Relaxed structures from a DFT study of the C11b MoSi2(110) / 11.3 Cl atoms per nm² / C11b MoSi2(110) junction

They can include metastable forms and reference structures, such as a clean host or a free molecule. Learned potentials proposed many of the starting structures, and made any amorphous part.

One of the parted halves (Cl5Mo21Si41), relaxed in r2SCAN with the first 24 atoms held:
67
Lattice="9.0347 0 0 4.4961 7.8366 0 0 0 40" pbc="T T F"
Si 1.114 0.645 6.5
Si 5.632 0.645 6.5
Mo 3.383 1.959 6.5
Mo 7.9 1.959 6.5
Si 5.651 3.273 6.5
Si 10.168 3.273 6.5
Si 3.362 4.564 6.5
Si 7.88 4.564 6.5
Mo 5.631 5.877 6.5
Mo 10.148 5.877 6.5
Si 7.899 7.191 6.5
Si 12.417 7.191 6.5
Mo 0 0 8.764
Mo 4.517 0 8.764
Si 2.268 1.314 8.764
Si 6.786 1.314 8.764
Si 4.497 2.604 8.764
Si 9.014 2.604 8.764
Mo 2.248 3.918 8.764
Mo 6.765 3.918 8.764
Si 4.516 5.232 8.764
Si 9.034 5.232 8.764
Si 6.745 6.523 8.764
Si 11.262 6.523 8.764
Si 1.119 0.646 11.02
Si 5.634 0.647 11.024
Mo 3.383 1.958 11.027
Mo 7.897 1.961 11.031
Si 5.65 3.272 11.024
Si 10.161 3.271 11.019
Si 3.366 4.568 11.024
Si 7.885 4.566 11.022
Mo 5.635 5.872 11.033
Mo 10.148 5.88 11.025
Si 7.895 7.188 11.028
Si 12.414 7.188 11.023
Si 2.259 1.307 13.296
Si 6.785 1.303 13.306
Si 4.487 2.606 13.282
Si 9.019 2.596 13.315
Mo 6.773 3.92 13.298
Mo 11.27 3.924 13.268
Si 4.531 5.241 13.314
Si 9.026 5.238 13.303
Si 6.761 6.52 13.332
Si 11.256 6.527 13.296
Mo 4.503 7.829 13.274
Mo 9.014 7.824 13.294
Si 5.652 0.639 15.534
Si 1.118 0.659 15.53
Mo 7.916 1.925 15.519
Mo 3.418 2.02 15.467
Si 5.631 3.249 15.476
Si 10.222 3.242 15.542
Si 3.312 4.586 15.458
Mo 10.129 5.874 15.532
Si 12.422 7.212 15.492
Si 7.969 4.466 15.569
Mo 5.606 5.905 15.587
Si 7.888 7.322 15.59
Mo 6.595 4.01 17.572
Si 8.234 5.863 17.61
Cl 4.541 2.555 17.978
Cl 8.092 2.226 18.07
Cl 10.348 5.609 18.131
Cl 5.015 5.784 18.053
Cl 7.844 7.391 18.985

One of the parted halves (Cl3Mo20Si41), relaxed in r2SCAN with the first 24 atoms held:
64
Lattice="9.0347 0 0 4.4961 7.8366 0 0 0 40" pbc="T T F"
Si 2.149 1.134 29.611
Si 6.666 1.134 29.611
Mo 4.417 2.448 29.611
Mo 8.935 2.448 29.611
Si 2.168 3.761 29.611
Si 6.686 3.761 29.611
Si 4.397 5.052 29.611
Si 8.914 5.052 29.611
Mo 6.665 6.366 29.611
Mo 11.183 6.366 29.611
Si 4.416 7.68 29.611
Si 8.934 7.68 29.611
Mo 1.035 0.488 31.875
Mo 5.552 0.488 31.875
Si 3.303 1.802 31.875
Si 7.82 1.802 31.875
Si 5.532 3.093 31.875
Si 10.049 3.093 31.875
Mo 3.283 4.407 31.875
Mo 7.8 4.407 31.875
Si 5.551 5.72 31.875
Si 10.069 5.72 31.875
Si 7.78 7.011 31.875
Si 12.297 7.011 31.875
Cl 2.863 2.844 19.212
Cl 3.716 5.941 19.202
Cl 7.799 4.407 20.379
Si 3.286 4.397 20.489
Si 3.316 1.795 22.81
Si 7.854 1.769 22.844
Si 5.507 3.071 22.829
Si 10.047 3.056 22.833
Mo 7.8 4.407 22.776
Si 10.093 5.742 22.83
Si 5.553 5.758 22.834
Si 7.746 7.045 22.845
Si 12.284 7.018 22.809
Mo 1.034 0.489 22.938
Mo 5.552 0.488 22.924
Mo 3.283 4.406 22.87
Si 6.689 3.765 25.047
Si 8.91 5.048 25.047
Si 2.147 1.133 25.073
Si 6.663 1.133 25.07
Mo 4.411 2.46 25.093
Mo 8.922 2.46 25.104
Si 2.159 3.753 25.087
Si 4.406 5.06 25.087
Mo 6.678 6.353 25.104
Mo 11.189 6.354 25.093
Si 4.418 7.68 25.073
Si 8.937 7.68 25.07
Mo 1.035 0.488 27.35
Mo 5.552 0.488 27.348
Si 3.299 1.801 27.349
Si 7.813 1.802 27.347
Si 5.537 3.098 27.344
Si 10.063 5.715 27.344
Si 7.787 7.012 27.347
Si 12.301 7.012 27.349
Si 10.05 3.097 27.35
Mo 3.283 4.407 27.358
Mo 7.8 4.407 27.356
Si 5.55 5.716 27.35

One of the parted halves (Cl5Mo21Si42), relaxed in r2SCAN with the first 24 atoms held:
68
Lattice="9.0347 0 0 4.4961 7.8366 0 0 0 40" pbc="T T F"
Si 1.114 0.645 6.5
Si 5.632 0.645 6.5
Mo 3.383 1.959 6.5
Mo 7.9 1.959 6.5
Si 5.651 3.273 6.5
Si 10.168 3.273 6.5
Si 3.362 4.564 6.5
Si 7.88 4.564 6.5
Mo 5.631 5.877 6.5
Mo 10.148 5.877 6.5
Si 7.899 7.191 6.5
Si 12.417 7.191 6.5
Mo 0 0 8.764
Mo 4.517 0 8.764
Si 2.268 1.314 8.764
Si 6.786 1.314 8.764
Si 4.497 2.604 8.764
Si 9.014 2.604 8.764
Mo 2.248 3.918 8.764
Mo 6.765 3.918 8.764
Si 4.516 5.232 8.764
Si 9.034 5.232 8.764
Si 6.745 6.523 8.764
Si 11.262 6.523 8.764
Si 1.117 0.645 11.019
Si 5.632 0.648 11.029
Mo 3.381 1.961 11.012
Mo 7.898 1.96 11.021
Si 5.648 3.272 11.029
Si 10.164 3.272 11.03
Si 3.368 4.568 11.039
Si 7.885 4.566 11.029
Mo 5.634 5.874 11.023
Mo 10.147 5.877 11.018
Si 7.895 7.189 11.032
Si 12.413 7.186 11.028
Mo 4.512 0.006 13.274
Si 2.251 1.309 13.273
Si 6.777 1.301 13.296
Si 4.493 2.614 13.299
Si 9.021 2.601 13.312
Mo 6.767 3.92 13.284
Mo 11.283 3.921 13.273
Si 4.532 5.234 13.335
Si 9.033 5.242 13.313
Si 6.759 6.518 13.323
Si 11.258 6.526 13.299
Mo 4.505 7.824 13.268
Si 1.119 0.666 15.521
Mo 7.894 1.915 15.501
Mo 3.402 2.029 15.465
Si 5.658 3.225 15.517
Si 7.984 4.429 15.535
Si 3.27 4.626 15.549
Mo 10.086 5.858 15.49
Si 12.41 7.174 15.487
Si 5.619 0.617 15.565
Si 10.205 3.26 15.572
Mo 5.652 5.901 15.61
Si 7.858 7.329 15.567
Si 8.09 5.951 17.465
Si 4.265 2.851 17.628
Mo 6.758 3.853 17.698
Cl 8.029 1.87 17.966
Cl 4.987 5.676 17.993
Cl 8.251 7.206 19.111
Cl 3.279 2.988 19.415
Cl 6.849 3.879 20.031

One of the parted halves (Cl3Mo20Si40), relaxed in r2SCAN with the first 24 atoms held:
63
Lattice="9.0347 0 0 4.4961 7.8366 0 0 0 40" pbc="T T F"
Si 2.149 1.134 29.611
Si 6.666 1.134 29.611
Mo 4.417 2.448 29.611
Mo 8.935 2.448 29.611
Si 2.168 3.761 29.611
Si 6.686 3.761 29.611
Si 4.397 5.052 29.611
Si 8.914 5.052 29.611
Mo 6.665 6.366 29.611
Mo 11.183 6.366 29.611
Si 4.416 7.68 29.611
Si 8.934 7.68 29.611
Mo 1.035 0.488 31.875
Mo 5.552 0.488 31.875
Si 3.303 1.802 31.875
Si 7.82 1.802 31.875
Si 5.532 3.093 31.875
Si 10.049 3.093 31.875
Mo 3.283 4.407 31.875
Mo 7.8 4.407 31.875
Si 5.551 5.72 31.875
Si 10.069 5.72 31.875
Si 7.78 7.011 31.875
Si 12.297 7.011 31.875
Cl 1.032 0.488 20.419
Cl 5.56 0.486 20.428
Cl 3.285 4.406 20.429
Mo 1.034 0.488 22.785
Mo 5.553 0.489 22.812
Si 7.827 1.851 22.83
Si 10.004 3.111 22.829
Mo 3.283 4.406 22.813
Si 5.595 5.702 22.829
Si 7.773 6.964 22.83
Si 3.314 1.808 22.867
Si 5.535 3.095 22.851
Si 10.066 5.718 22.851
Si 12.287 7.004 22.867
Mo 7.8 4.408 22.957
Si 2.143 1.131 25.058
Si 6.666 1.132 25.059
Mo 4.416 2.446 25.098
Mo 8.943 2.433 25.1
Si 2.17 3.761 25.059
Si 6.686 3.762 25.087
Si 4.396 5.052 25.059
Si 8.914 5.052 25.087
Mo 6.657 6.381 25.1
Mo 11.185 6.367 25.098
Si 4.422 7.683 25.057
Si 8.934 7.681 25.059
Si 3.299 1.799 27.345
Si 7.816 1.796 27.348
Si 10.056 3.093 27.348
Mo 7.8 4.407 27.349
Si 5.544 5.72 27.348
Si 7.784 7.017 27.348
Si 12.302 7.014 27.345
Mo 1.035 0.488 27.355
Mo 5.552 0.488 27.354
Si 5.533 3.094 27.352
Mo 3.283 4.406 27.353
Si 10.067 5.72 27.352

One of the parted halves (Cl3Mo21Si41), relaxed in r2SCAN with the first 24 atoms held:
65
Lattice="9.0347 0 0 4.4961 7.8366 0 0 0 40" pbc="T T F"
Si 1.114 0.645 6.5
Si 5.632 0.645 6.5
Mo 3.383 1.959 6.5
Mo 7.9 1.959 6.5
Si 5.651 3.273 6.5
Si 10.168 3.273 6.5
Si 3.362 4.564 6.5
Si 7.88 4.564 6.5
Mo 5.631 5.877 6.5
Mo 10.148 5.877 6.5
Si 7.899 7.191 6.5
Si 12.417 7.191 6.5
Mo 0 0 8.764
Mo 4.517 0 8.764
Si 2.268 1.314 8.764
Si 6.786 1.314 8.764
Si 4.497 2.604 8.764
Si 9.014 2.604 8.764
Mo 2.248 3.918 8.764
Mo 6.765 3.918 8.764
Si 4.516 5.232 8.764
Si 9.034 5.232 8.764
Si 6.745 6.523 8.764
Si 11.262 6.523 8.764
Si 1.118 0.646 11.023
Si 5.632 0.645 11.024
Mo 3.38 1.959 11.019
Mo 7.897 1.962 11.029
Si 5.647 3.272 11.019
Si 10.162 3.272 11.027
Si 3.369 4.569 11.032
Si 7.886 4.566 11.023
Mo 5.637 5.872 11.033
Mo 10.15 5.878 11.017
Si 7.895 7.187 11.032
Si 12.416 7.187 11.023
Mo 4.509 0 13.278
Si 2.257 1.309 13.294
Si 6.781 1.3 13.297
Si 4.484 2.606 13.275
Si 9.023 2.591 13.321
Mo 6.771 3.922 13.293
Mo 11.281 3.921 13.268
Si 4.531 5.24 13.334
Si 9.038 5.243 13.299
Si 6.759 6.527 13.347
Si 11.267 6.528 13.287
Mo 4.501 7.83 13.276
Si 5.641 0.634 15.518
Si 1.11 0.676 15.523
Mo 7.899 1.912 15.523
Mo 3.417 2.017 15.459
Si 5.61 3.234 15.465
Si 7.957 4.404 15.497
Si 3.292 4.602 15.51
Mo 10.11 5.859 15.484
Si 12.401 7.176 15.5
Si 10.238 3.271 15.582
Mo 5.633 5.919 15.621
Si 7.894 7.365 15.629
Si 8.312 5.76 17.339
Mo 6.535 3.968 17.548
Cl 4.506 2.453 18.038
Cl 8.114 2.257 18.068
Cl 5.041 5.779 18.097

One of the parted halves (Cl5Mo20Si41), relaxed in r2SCAN with the first 24 atoms held:
66
Lattice="9.0347 0 0 4.4961 7.8366 0 0 0 40" pbc="T T F"
Si 2.149 1.134 29.611
Si 6.666 1.134 29.611
Mo 4.417 2.448 29.611
Mo 8.935 2.448 29.611
Si 2.168 3.761 29.611
Si 6.686 3.761 29.611
Si 4.397 5.052 29.611
Si 8.914 5.052 29.611
Mo 6.665 6.366 29.611
Mo 11.183 6.366 29.611
Si 4.416 7.68 29.611
Si 8.934 7.68 29.611
Mo 1.035 0.488 31.875
Mo 5.552 0.488 31.875
Si 3.303 1.802 31.875
Si 7.82 1.802 31.875
Si 5.532 3.093 31.875
Si 10.049 3.093 31.875
Mo 3.283 4.407 31.875
Mo 7.8 4.407 31.875
Si 5.551 5.72 31.875
Si 10.069 5.72 31.875
Si 7.78 7.011 31.875
Si 12.297 7.011 31.875
Cl 3.968 1.045 19.335
Cl 11.509 7.701 19.261
Cl 6.528 3.008 19.965
Si 5.745 1.034 20.397
Cl 3.161 4.36 20.433
Cl 5.703 6.842 20.727
Si 5.552 5.695 22.713
Si 3.318 1.765 22.824
Si 7.853 1.789 22.835
Si 10.008 3.033 22.839
Si 5.535 3.068 22.845
Mo 3.266 4.39 22.79
Si 10.071 5.758 22.825
Mo 1.026 0.48 22.884
Mo 5.576 0.508 22.895
Mo 7.797 4.4 22.906
Si 7.86 6.997 22.881
Si 12.263 7.009 22.871
Si 4.391 5.05 25.049
Si 2.143 1.131 25.057
Si 6.676 1.14 25.077
Mo 4.409 2.451 25.096
Mo 8.937 2.459 25.118
Si 2.167 3.758 25.052
Si 6.686 3.773 25.067
Si 8.916 5.053 25.066
Mo 6.665 6.359 25.097
Mo 11.187 6.356 25.106
Si 4.428 7.687 25.062
Si 8.93 7.677 25.104
Si 3.298 1.802 27.344
Si 7.817 1.8 27.349
Si 5.533 3.096 27.342
Si 10.058 3.097 27.344
Si 5.548 5.719 27.342
Si 7.775 7.009 27.342
Si 12.303 7.014 27.343
Mo 1.034 0.49 27.36
Mo 5.551 0.488 27.361
Mo 3.286 4.409 27.357
Mo 7.799 4.405 27.358
Si 10.065 5.715 27.35

One of the parted halves (Cl5Mo21Si42), relaxed in r2SCAN with the first 24 atoms held:
68
Lattice="9.0347 0 0 4.4961 7.8366 0 0 0 40" pbc="T T F"
Si 1.114 0.645 6.5
Si 5.632 0.645 6.5
Mo 3.383 1.959 6.5
Mo 7.9 1.959 6.5
Si 5.651 3.273 6.5
Si 10.168 3.273 6.5
Si 3.362 4.564 6.5
Si 7.88 4.564 6.5
Mo 5.631 5.877 6.5
Mo 10.148 5.877 6.5
Si 7.899 7.191 6.5
Si 12.417 7.191 6.5
Mo 0 0 8.764
Mo 4.517 0 8.764
Si 2.268 1.314 8.764
Si 6.786 1.314 8.764
Si 4.497 2.604 8.764
Si 9.014 2.604 8.764
Mo 2.248 3.918 8.764
Mo 6.765 3.918 8.764
Si 4.516 5.232 8.764
Si 9.034 5.232 8.764
Si 6.745 6.523 8.764
Si 11.262 6.523 8.764
Si 1.118 0.645 11.021
Si 5.633 0.647 11.028
Mo 3.383 1.959 11.012
Mo 7.897 1.963 11.026
Si 5.647 3.272 11.022
Si 10.164 3.272 11.029
Si 3.371 4.568 11.036
Si 7.883 4.565 11.033
Mo 5.637 5.872 11.029
Mo 10.149 5.879 11.015
Si 7.895 7.19 11.033
Si 12.414 7.187 11.023
Mo 4.511 0.007 13.28
Si 2.255 1.309 13.282
Si 6.773 1.302 13.304
Si 4.499 2.617 13.286
Si 9.019 2.588 13.318
Mo 2.252 3.921 13.264
Mo 6.765 3.917 13.302
Si 4.533 5.236 13.348
Si 9.039 5.244 13.294
Si 6.759 6.524 13.337
Si 11.271 6.529 13.286
Mo 4.497 7.825 13.263
Si 1.102 0.652 15.499
Mo 7.912 1.913 15.524
Mo 3.365 2.001 15.472
Si 7.973 4.402 15.471
Si 3.301 4.595 15.538
Mo 10.125 5.862 15.469
Si 12.412 7.174 15.499
Si 5.626 0.647 15.552
Si 5.579 3.226 15.582
Si 10.227 3.28 15.556
Mo 5.643 5.922 15.612
Si 7.881 7.345 15.6
Si 8.33 5.753 17.308
Mo 6.716 3.909 17.591
Si 3.315 2.104 17.989
Cl 8.383 2.231 18
Cl 5.047 5.568 18.043
Cl 5.326 2.211 18.95
Cl 2.615 0.452 19.077
Cl 2.413 3.642 19.066

One of the parted halves (Cl3Mo20Si40), relaxed in r2SCAN with the first 24 atoms held:
63
Lattice="9.0347 0 0 4.4961 7.8366 0 0 0 40" pbc="T T F"
Si 2.149 1.134 29.611
Si 6.666 1.134 29.611
Mo 4.417 2.448 29.611
Mo 8.935 2.448 29.611
Si 2.168 3.761 29.611
Si 6.686 3.761 29.611
Si 4.397 5.052 29.611
Si 8.914 5.052 29.611
Mo 6.665 6.366 29.611
Mo 11.183 6.366 29.611
Si 4.416 7.68 29.611
Si 8.934 7.68 29.611
Mo 1.035 0.488 31.875
Mo 5.552 0.488 31.875
Si 3.303 1.802 31.875
Si 7.82 1.802 31.875
Si 5.532 3.093 31.875
Si 10.049 3.093 31.875
Mo 3.283 4.407 31.875
Mo 7.8 4.407 31.875
Si 5.551 5.72 31.875
Si 10.069 5.72 31.875
Si 7.78 7.011 31.875
Si 12.297 7.011 31.875
Cl 5.547 0.483 20.429
Cl 3.286 4.402 20.429
Cl 7.797 4.406 20.419
Mo 5.551 0.49 22.812
Si 7.865 1.784 22.831
Si 10.043 3.045 22.83
Mo 3.282 4.407 22.815
Mo 7.799 4.406 22.785
Si 5.557 5.768 22.829
Si 7.735 7.029 22.83
Si 3.299 1.802 22.852
Si 5.52 3.088 22.868
Si 10.079 5.727 22.867
Si 12.299 7.012 22.851
Mo 1.035 0.488 22.957
Si 2.148 1.133 25.087
Si 6.665 1.134 25.06
Mo 4.419 2.449 25.098
Mo 8.926 2.462 25.1
Si 2.169 3.763 25.06
Si 6.691 3.765 25.058
Si 8.909 5.049 25.057
Si 4.396 5.051 25.059
Mo 6.674 6.352 25.099
Mo 11.18 6.365 25.098
Si 4.417 7.68 25.087
Si 8.935 7.68 25.059
Mo 1.035 0.488 27.349
Si 7.813 1.802 27.348
Si 5.536 3.096 27.346
Si 10.053 3.099 27.348
Si 5.547 5.715 27.348
Si 10.064 5.718 27.345
Si 7.787 7.012 27.348
Mo 5.552 0.488 27.354
Si 3.301 1.801 27.352
Mo 3.283 4.407 27.353
Mo 7.8 4.407 27.355
Si 12.299 7.012 27.352

One of the parted halves (Cl4Mo21Si41), relaxed in r2SCAN with the first 24 atoms held:
66
Lattice="9.0347 0 0 4.4961 7.8366 0 0 0 40" pbc="T T F"
Si 1.114 0.645 6.5
Si 5.632 0.645 6.5
Mo 3.383 1.959 6.5
Mo 7.9 1.959 6.5
Si 5.651 3.273 6.5
Si 10.168 3.273 6.5
Si 3.362 4.564 6.5
Si 7.88 4.564 6.5
Mo 5.631 5.877 6.5
Mo 10.148 5.877 6.5
Si 7.899 7.191 6.5
Si 12.417 7.191 6.5
Mo 0 0 8.764
Mo 4.517 0 8.764
Si 2.268 1.314 8.764
Si 6.786 1.314 8.764
Si 4.497 2.604 8.764
Si 9.014 2.604 8.764
Mo 2.248 3.918 8.764
Mo 6.765 3.918 8.764
Si 4.516 5.232 8.764
Si 9.034 5.232 8.764
Si 6.745 6.523 8.764
Si 11.262 6.523 8.764
Si 1.119 0.646 11.024
Si 5.633 0.646 11.03
Mo 3.381 1.958 11.02
Mo 7.898 1.961 11.028
Si 5.646 3.27 11.022
Si 10.163 3.271 11.029
Si 3.368 4.567 11.032
Si 7.884 4.565 11.024
Mo 5.635 5.873 11.03
Mo 10.15 5.878 11.015
Si 7.895 7.188 11.033
Si 12.416 7.188 11.02
Mo 4.51 0.004 13.282
Si 2.261 1.308 13.3
Si 6.784 1.306 13.304
Si 4.486 2.603 13.293
Si 9.022 2.597 13.322
Mo 2.249 3.913 13.268
Mo 6.765 3.915 13.285
Si 4.523 5.236 13.325
Si 9.038 5.241 13.296
Si 6.754 6.52 13.336
Si 11.273 6.532 13.278
Mo 4.499 7.829 13.275
Si 5.65 0.634 15.53
Si 1.119 0.663 15.511
Mo 7.911 1.94 15.527
Mo 3.423 2.007 15.487
Si 5.624 3.256 15.5
Si 7.939 4.485 15.49
Si 3.273 4.606 15.52
Mo 10.089 5.872 15.475
Si 12.396 7.193 15.516
Si 10.227 3.272 15.582
Mo 5.617 5.902 15.59
Si 7.925 7.299 15.614
Si 8.611 5.654 17.516
Mo 6.643 4.099 17.552
Cl 4.466 2.6 17.989
Cl 8.056 2.236 18.057
Cl 5.193 5.943 18.1
Cl 8.981 6.433 19.407

One of the parted halves (Cl4Mo20Si41), relaxed in r2SCAN with the first 24 atoms held:
65
Lattice="9.0347 0 0 4.4961 7.8366 0 0 0 40" pbc="T T F"
Si 2.149 1.134 29.611
Si 6.666 1.134 29.611
Mo 4.417 2.448 29.611
Mo 8.935 2.448 29.611
Si 2.168 3.761 29.611
Si 6.686 3.761 29.611
Si 4.397 5.052 29.611
Si 8.914 5.052 29.611
Mo 6.665 6.366 29.611
Mo 11.183 6.366 29.611
Si 4.416 7.68 29.611
Si 8.934 7.68 29.611
Mo 1.035 0.488 31.875
Mo 5.552 0.488 31.875
Si 3.303 1.802 31.875
Si 7.82 1.802 31.875
Si 5.532 3.093 31.875
Si 10.049 3.093 31.875
Mo 3.283 4.407 31.875
Mo 7.8 4.407 31.875
Si 5.551 5.72 31.875
Si 10.069 5.72 31.875
Si 7.78 7.011 31.875
Si 12.297 7.011 31.875
Cl 3.997 0.253 19.229
Cl 7.202 0.612 19.261
Cl 3.274 4.415 20.396
Cl 7.796 4.394 20.401
Si 5.584 0.453 20.496
Si 3.314 1.785 22.831
Si 7.855 1.781 22.829
Si 5.523 3.067 22.84
Mo 3.283 4.407 22.796
Mo 7.799 4.407 22.79
Si 10.075 5.743 22.842
Si 7.745 7.032 22.827
Si 12.292 7.028 22.836
Mo 1.034 0.489 22.944
Mo 5.554 0.487 22.886
Si 10.037 3.043 22.851
Si 5.564 5.769 22.852
Si 2.147 1.133 25.08
Si 6.678 1.14 25.09
Mo 4.417 2.451 25.084
Mo 8.931 2.464 25.105
Si 2.17 3.764 25.054
Si 6.691 3.764 25.052
Si 4.396 5.049 25.054
Si 8.908 5.05 25.053
Mo 6.67 6.35 25.105
Mo 11.184 6.362 25.084
Si 4.419 7.681 25.081
Si 8.922 7.673 25.091
Mo 1.035 0.488 27.347
Si 3.301 1.803 27.349
Si 5.535 3.096 27.344
Si 10.055 3.1 27.347
Si 5.546 5.713 27.347
Si 10.065 5.717 27.344
Si 12.299 7.011 27.35
Mo 5.552 0.488 27.355
Si 7.817 1.804 27.355
Mo 3.283 4.407 27.35
Mo 7.8 4.407 27.353
Si 7.783 7.01 27.355

One of the parted halves (Cl6Mo21Si42), relaxed in r2SCAN with the first 24 atoms held:
69
Lattice="9.0347 0 0 4.4961 7.8366 0 0 0 40" pbc="T T F"
Si 1.114 0.645 6.5
Si 5.632 0.645 6.5
Mo 3.383 1.959 6.5
Mo 7.9 1.959 6.5
Si 5.651 3.273 6.5
Si 10.168 3.273 6.5
Si 3.362 4.564 6.5
Si 7.88 4.564 6.5
Mo 5.631 5.877 6.5
Mo 10.148 5.877 6.5
Si 7.899 7.191 6.5
Si 12.417 7.191 6.5
Mo 0 0 8.764
Mo 4.517 0 8.764
Si 2.268 1.314 8.764
Si 6.786 1.314 8.764
Si 4.497 2.604 8.764
Si 9.014 2.604 8.764
Mo 2.248 3.918 8.764
Mo 6.765 3.918 8.764
Si 4.516 5.232 8.764
Si 9.034 5.232 8.764
Si 6.745 6.523 8.764
Si 11.262 6.523 8.764
Si 1.116 0.65 11.019
Si 5.638 0.651 11.031
Mo 3.381 1.962 11.016
Mo 7.898 1.966 11.027
Si 5.649 3.272 11.025
Si 10.164 3.271 11.032
Si 3.364 4.564 11.032
Si 7.882 4.566 11.033
Mo 5.632 5.873 11.025
Mo 10.149 5.875 11.017
Si 7.895 7.188 11.025
Si 12.411 7.19 11.023
Mo 9.031 0.002 13.255
Si 2.258 1.307 13.28
Si 6.795 1.32 13.33
Si 4.508 2.607 13.287
Si 9.019 2.621 13.339
Mo 6.764 3.922 13.301
Mo 11.276 3.922 13.295
Si 4.506 5.23 13.306
Si 9.037 5.231 13.295
Si 6.737 6.532 13.314
Si 11.264 6.525 13.293
Mo 9.016 7.834 13.26
Si 1.109 0.635 15.495
Si 5.625 0.618 15.509
Mo 3.403 1.937 15.476
Si 3.38 4.56 15.537
Si 7.83 4.722 15.503
Mo 5.617 5.921 15.532
Mo 10.143 5.908 15.501
Si 12.425 7.198 15.48
Si 7.922 7.257 15.533
Mo 7.903 1.92 15.558
Si 10.269 3.148 15.621
Si 5.596 3.236 15.587
Si 9.165 4.134 17.361
Mo 6.744 3.951 17.605
Cl 7.253 1.631 17.994
Si 3.415 1.984 17.992
Cl 6.172 6.249 17.997
Cl 10.37 5.78 18.119
Cl 4.512 3.711 18.865
Cl 1.62 2.269 19.098
Cl 4.233 0.527 19.218

One of the parted halves (Cl2Mo20Si40), relaxed in r2SCAN with the first 24 atoms held:
62
Lattice="9.0347 0 0 4.4961 7.8366 0 0 0 40" pbc="T T F"
Si 2.149 1.134 29.611
Si 6.666 1.134 29.611
Mo 4.417 2.448 29.611
Mo 8.935 2.448 29.611
Si 2.168 3.761 29.611
Si 6.686 3.761 29.611
Si 4.397 5.052 29.611
Si 8.914 5.052 29.611
Mo 6.665 6.366 29.611
Mo 11.183 6.366 29.611
Si 4.416 7.68 29.611
Si 8.934 7.68 29.611
Mo 1.035 0.488 31.875
Mo 5.552 0.488 31.875
Si 3.303 1.802 31.875
Si 7.82 1.802 31.875
Si 5.532 3.093 31.875
Si 10.049 3.093 31.875
Mo 3.283 4.407 31.875
Mo 7.8 4.407 31.875
Si 5.551 5.72 31.875
Si 10.069 5.72 31.875
Si 7.78 7.011 31.875
Si 12.297 7.011 31.875
Cl 3.285 4.401 20.401
Cl 7.798 4.41 20.402
Si 3.332 1.774 22.833
Si 7.85 1.774 22.832
Mo 3.283 4.407 22.776
Mo 7.801 4.407 22.776
Si 7.752 7.04 22.833
Si 12.268 7.039 22.832
Mo 1.036 0.488 22.944
Mo 5.553 0.489 22.944
Si 5.525 3.05 22.855
Si 10.043 3.048 22.854
Si 5.558 5.765 22.854
Si 10.076 5.766 22.854
Si 2.148 1.134 25.081
Si 6.665 1.134 25.081
Mo 4.41 2.463 25.102
Mo 8.928 2.463 25.102
Si 2.174 3.765 25.054
Si 6.691 3.765 25.053
Si 4.393 5.049 25.053
Si 8.91 5.049 25.053
Mo 6.674 6.35 25.101
Mo 11.191 6.351 25.101
Si 4.419 7.679 25.081
Si 8.936 7.68 25.081
Mo 1.035 0.488 27.349
Mo 5.552 0.488 27.35
Si 5.537 3.1 27.346
Si 10.055 3.099 27.346
Si 5.546 5.714 27.346
Si 10.064 5.714 27.346
Si 3.298 1.802 27.352
Si 7.815 1.802 27.352
Mo 3.283 4.407 27.356
Mo 7.801 4.407 27.356
Si 7.786 7.011 27.352
Si 12.303 7.011 27.352

One of the parted halves (Cl5Mo21Si42, net moment 1.2 μB), relaxed in r2SCAN with the first 24 atoms held:
68
Lattice="9.0347 0 0 4.4961 7.8366 0 0 0 40" pbc="T T F"
Si 1.114 0.645 6.5
Si 5.632 0.645 6.5
Mo 3.383 1.959 6.5
Mo 7.9 1.959 6.5
Si 5.651 3.273 6.5
Si 10.168 3.273 6.5
Si 3.362 4.564 6.5
Si 7.88 4.564 6.5
Mo 5.631 5.877 6.5
Mo 10.148 5.877 6.5
Si 7.899 7.191 6.5
Si 12.417 7.191 6.5
Mo 0 0 8.764
Mo 4.517 0 8.764
Si 2.268 1.314 8.764
Si 6.786 1.314 8.764
Si 4.497 2.604 8.764
Si 9.014 2.604 8.764
Mo 2.248 3.918 8.764
Mo 6.765 3.918 8.764
Si 4.516 5.232 8.764
Si 9.034 5.232 8.764
Si 6.745 6.523 8.764
Si 11.262 6.523 8.764
Si 1.118 0.644 11.021
Si 5.632 0.647 11.031
Mo 3.383 1.958 11.012
Mo 7.897 1.963 11.027
Si 5.648 3.272 11.021
Si 10.164 3.271 11.027
Si 3.371 4.568 11.034
Si 7.882 4.565 11.031
Mo 5.638 5.872 11.03
Mo 10.148 5.879 11.016
Si 7.895 7.189 11.035
Si 12.414 7.187 11.022
Mo 4.511 0.007 13.284
Si 2.255 1.31 13.279
Si 6.774 1.301 13.305
Si 4.499 2.616 13.284
Si 9.02 2.59 13.315
Mo 2.252 3.919 13.26
Mo 6.765 3.917 13.306
Si 4.53 5.236 13.339
Si 9.04 5.244 13.294
Si 6.76 6.524 13.347
Si 11.272 6.529 13.285
Mo 4.499 7.826 13.263
Si 1.1 0.658 15.494
Mo 7.908 1.919 15.523
Mo 3.356 2.006 15.471
Si 7.976 4.412 15.475
Si 3.307 4.591 15.526
Mo 10.136 5.854 15.465
Si 12.41 7.173 15.491
Si 5.621 0.646 15.558
Si 5.581 3.218 15.573
Si 10.221 3.286 15.553
Mo 5.641 5.915 15.613
Si 7.883 7.36 15.629
Si 8.33 5.787 17.3
Mo 6.689 3.916 17.613
Si 3.253 2.165 17.983
Cl 8.293 2.171 18.022
Cl 5.102 5.652 18.073
Cl 5.238 2.303 18.994
Cl 2.334 3.738 18.996
Cl 2.537 0.547 19.098
